Relaxed structures: Cu(111) on ZrO2(−111) (baddeleyite structure)

The metal film is strained to fit the substrate, and the learned potential PET-MAD placed it. DFT then relaxed the substrate's upper half and the film's two nearest planes, with the rest of the film rigid.

The substrate's slab alone (48 O and 24 Zr atoms), relaxed in r2SCAN+rVV10:
72
Lattice="6.7546 0 0 -0.2452 13.1314 0 0 0 27.7868" pbc="T T F"
O 1.728 1.572 5.5
O 4.982 8.137 5.5
O 4.702 2.448 5.938
O 1.203 9.013 5.938
O 3.224 5.801 6.017
O 6.479 12.367 6.017
Zr 6.711 1.498 6.373
O 0.113 3.634 6.358
Zr 3.211 8.064 6.373
O 3.368 10.199 6.358
Zr 4.855 4.407 6.643
Zr 1.355 10.973 6.643
O 6.225 6 6.698
O 2.725 12.566 6.698
Zr 3.099 1.501 6.938
Zr 1.436 5.115 6.913
Zr 6.354 8.067 6.938
Zr 4.691 11.681 6.913
O 2.896 3.671 7.44
O 6.15 10.236 7.44
O 5.1 0.525 7.634
O 1.6 7.091 7.634
O 1.13 1.45 7.989
O 4.385 8.015 7.989
O 5.102 4.09 8.623
O 1.602 10.656 8.623
O 1.15 4.805 9.001
O 4.405 11.371 9.001
O 3.37 1.708 9.226
O -0.13 8.273 9.226
Zr 3.125 3.917 9.546
Zr 6.38 10.483 9.546
O 3.343 5.962 9.634
O -0.157 12.527 9.634
Zr 4.875 0.289 9.808
Zr 1.375 6.855 9.808
Zr 1.389 0.954 9.969
Zr 4.644 7.52 9.969
O 6.174 1.872 10.137
O 2.674 8.438 10.137
Zr 6.377 3.922 10.245
Zr 2.877 10.488 10.245
O 6.173 6.104 10.552
O 2.673 12.67 10.552
O 1.613 3.013 10.78
O 4.868 9.578 10.78
O 4.412 3.739 11.163
O 0.913 10.305 11.163
O 1.641 6.373 11.793
O 4.896 12.939 11.793
O 1.174 0.722 12.14
O 4.429 7.287 12.14
O 6.623 4.152 12.352
O 3.123 10.717 12.352
Zr 1.335 2.703 12.861
Zr 6.431 6.318 12.851
Zr 4.589 9.269 12.861
Zr 2.931 12.883 12.851
O 3.299 1.82 13.087
Zr 4.667 3.414 13.143
O 6.553 8.385 13.087
Zr 1.167 9.98 13.143
O 2.654 4.186 13.422
Zr 2.817 6.323 13.407
O 5.909 10.751 13.422
Zr 6.072 12.889 13.407
O 6.303 2.013 13.759
O 2.803 8.579 13.759
O 4.82 5.374 13.851
O 1.32 11.94 13.851
O 1.045 6.25 14.285
O 4.3 12.816 14.285

The strained film alone (68 Cu atoms), relaxed in r2SCAN+rVV10:
68
Lattice="6.7546 0 0 -0.2452 13.1314 0 0 0 27.7868" pbc="T T F"
Cu 2.311 0.709 16.508
Cu 6.667 1.482 16.508
Cu 4.269 2.254 16.508
Cu 1.87 3.026 16.508
Cu 6.227 3.799 16.508
Cu 3.828 4.571 16.508
Cu 1.43 5.344 16.508
Cu 5.786 6.116 16.508
Cu 3.388 6.889 16.508
Cu 0.989 7.661 16.508
Cu 5.345 8.433 16.508
Cu 2.947 9.206 16.508
Cu 0.549 9.978 16.508
Cu 4.905 10.751 16.508
Cu 2.506 11.523 16.508
Cu 0.108 12.296 16.508
Cu 4.464 13.068 16.508
Cu 6.089 0.167 18.59
Cu 3.691 0.94 18.59
Cu 1.292 1.712 18.59
Cu 5.649 2.485 18.59
Cu 3.25 3.257 18.59
Cu 0.852 4.029 18.59
Cu 5.208 4.802 18.59
Cu 2.809 5.574 18.59
Cu 0.411 6.347 18.59
Cu 4.767 7.119 18.59
Cu 2.369 7.892 18.59
Cu -0.029 8.664 18.59
Cu 4.327 9.436 18.59
Cu 1.928 10.209 18.59
Cu 6.284 10.981 18.59
Cu 3.886 11.754 18.59
Cu 1.488 12.526 18.59
Cu 0.718 0.399 20.677
Cu 5.074 1.172 20.677
Cu 2.676 1.944 20.677
Cu 0.277 2.717 20.677
Cu 4.634 3.489 20.677
Cu 2.235 4.261 20.677
Cu 6.591 5.034 20.677
Cu 4.193 5.806 20.677
Cu 1.795 6.579 20.677
Cu 6.151 7.351 20.677
Cu 3.752 8.124 20.677
Cu 1.354 8.896 20.677
Cu 5.71 9.668 20.677
Cu 3.312 10.441 20.677
Cu 0.913 11.213 20.677
Cu 5.269 11.986 20.677
Cu 2.871 12.758 20.677
Cu 2.17 0.657 22.733
Cu 6.526 1.429 22.733
Cu 4.128 2.202 22.733
Cu 1.729 2.974 22.733
Cu 6.086 3.746 22.733
Cu 3.687 4.519 22.733
Cu 1.289 5.291 22.733
Cu 5.645 6.064 22.733
Cu 3.247 6.836 22.733
Cu 0.848 7.609 22.733
Cu 5.204 8.381 22.733
Cu 2.806 9.153 22.733
Cu 0.408 9.926 22.733
Cu 4.764 10.698 22.733
Cu 2.365 11.471 22.733
Cu -0.033 12.243 22.733
Cu 4.323 13.016 22.733
